Relaxed structures from a DFT study of perovskite BaSnO3; (001) film at +1% biaxial strain

They can include metastable forms, forms that only their symmetry keeps from distorting, and reference structures, such as a clean host or a free molecule. Many lattices were held, and may come from another functional. Learned potentials proposed many of the starting structures, and made any amorphous part.

A crystal, started in the perovskite structure (BaSnO3), relaxed in PBEsol while clamped as a (001) film:
{"group": "P4/mmm", "cell": {"a": 4.164, "c": 4.098}, "sites": [["Ba", "1a", 0, 0, 0], ["O", "1c", 0.5, 0.5, 0], ["O", "2e", 0, 0.5, 0.5], ["Sn", "1d", 0.5, 0.5, 0.5]]}

A crystal, started in the perovskite structure (BaSnO3), relaxed in PBEsol while clamped as a (001) film:
{"group": "Fmmm", "cell": {"a": 8.188, "b": 8.327, "c": 8.327}, "sites": [["Ba", "8h", 0, 0.2495, 0.5], ["O", "8f", 0.25, 0.25, 0.25], ["O", "8g", 0.232, 0, 0], ["O", "8i", 0, 0, 0.2689], ["Sn", "8d", 0.25, 0, 0.25]]}

A crystal, started in the perovskite structure (BaSnO3), relaxed in r2SCAN+rVV10 while clamped as a (001) film:
{"group": "P4/mmm", "cell": {"a": 4.162, "c": 4.097}, "sites": [["Ba", "1a", 0, 0, 0], ["O", "1c", 0.5, 0.5, 0], ["O", "2e", 0, 0.5, 0.5], ["Sn", "1d", 0.5, 0.5, 0.5]]}

A crystal, started in the perovskite structure (BaSnO3), relaxed in LDA while clamped as a (001) film:
{"group": "Fmmm", "cell": {"a": 8.116, "b": 8.252, "c": 8.252}, "sites": [["Ba", "8h", 0, 0.2496, 0.5], ["O", "8f", 0.25, 0.25, 0.25], ["O", "8g", 0.2345, 0, 0], ["O", "8i", 0, 0, 0.2663], ["Sn", "8d", 0.25, 0, 0.25]]}
